Relaxed point defects in Zr7Ba2O16 (R-3)

Each is one defect in a periodic cell, named by the atoms that it adds and removes. Nearby atoms may have rearranged, and its site needn't be the most stable one. Unless it was free, the lattice is the bulk crystal's, which may come from another functional.

One O vacancy (Ba8O63Zr28), relaxed in r2SCAN:
99
Lattice="-6.4792 -3.7408 9.066 0 7.4816 9.066 0 0 -27.1979" pbc="T T T"
Zr 0 0 -27.194
O -1.414 1.943 -21.865
Zr -2.041 -0.177 -21.302
O -3.246 -1.858 -20.817
O 0 0 -20.835
O -2.356 0.393 -19.36
Ba -3.239 -1.867 -18.141
Ba 0 0 -18.145
Zr -3.223 1.868 -18.12
O -4.075 0.363 -16.913
O -1.476 1.842 -16.901
O -0.842 5.972 -16.914
O -3.253 -1.873 -15.448
Zr -4.43 -0.209 -14.977
Zr -0.809 1.858 -14.95
Zr -1.181 5.405 -14.968
O -5.63 -2.119 -14.395
O -2.177 0.281 -14.436
O -5.062 1.793 -14.396
O -2.395 3.509 -14.379
O -4.189 -0.327 -12.824
O -0.856 2.111 -12.789
O -4.657 3.813 -12.798
O -0.976 5.286 -12.799
Zr -5.612 -1.885 -12.236
Zr -2.051 0.191 -12.215
Zr -5.272 1.689 -12.231
Zr -2.386 3.734 -12.23
O -6.465 -0.001 -11.751
O -3.236 1.868 -11.761
O 0 0 -11.698
O -4.96 -1.897 -10.294
O -2.403 -0.368 -10.283
O -5.589 2.259 -10.287
O -1.733 3.725 -10.276
Ba -6.477 -0.002 -9.075
Ba 0 0 -9.059
Ba -3.239 1.869 -9.059
Zr -0.006 3.757 -9.054
O -4.127 -0.394 -7.847
O -0.843 2.244 -7.839
O -4.751 3.766 -7.848
O -0.858 5.283 -7.835
O -6.475 0.013 -6.382
O 0 0 -6.365
O -3.244 1.867 -6.405
Zr -4.445 0.2 -5.911
Zr -1.185 1.674 -5.898
Zr -4.09 3.757 -5.902
Zr -1.205 5.853 -5.884
O -5.148 -1.996 -5.37
O -2.395 -0.253 -5.33
O -5.499 2.195 -5.329
O -1.841 3.653 -5.313
O -4.668 0.05 -3.758
O -0.974 1.542 -3.732
O -4.09 3.994 -3.733
O -1.401 5.685 -3.723
Zr -2.381 -0.019 -3.165
Zr -5.306 2.062 -3.17
Zr -2.041 3.548 -3.164
Zr -5.288 -2.06 -3.149
O -3.243 -1.872 -2.695
O -3.247 1.858 -2.685
O 0 3.745 -2.695
O -5.597 -1.476 -1.217
O -1.729 -0.03 -1.221
O -5.642 1.504 -1.228
O -2.359 4.118 -1.21
Ba -3.241 -1.87 0.007
Ba -3.243 1.869 -0.009
Zr -3.251 5.598 0.012
O -4.756 0.03 1.219
O -0.886 1.484 1.218
O -4.146 4.097 1.231
O -1.522 5.63 1.226
O -3.241 -1.865 2.661
O -3.231 1.86 2.684
Zr -4.083 0.009 3.155
Zr -1.208 2.061 3.164
Zr -4.466 3.512 3.182
Zr -0.857 5.618 3.168
O -5.501 -1.54 3.736
O -1.829 -0.076 3.737
O -5.634 1.715 3.696
O -2.243 4.06 3.753
O -4.102 0.277 5.308
O -4.223 3.426 5.343
O -0.848 5.867 5.334
Zr -5.306 -1.669 5.901
Zr -5.619 1.869 5.917
Zr -2.052 3.94 5.902
O -5.641 -2.229 7.845
O -4.959 1.844 7.849
O -2.387 3.379 7.856
Ba -6.478 0.001 9.073
O -4.114 3.348 10.292
O -6.474 -0.002 11.727
Zr -4.437 3.93 12.234
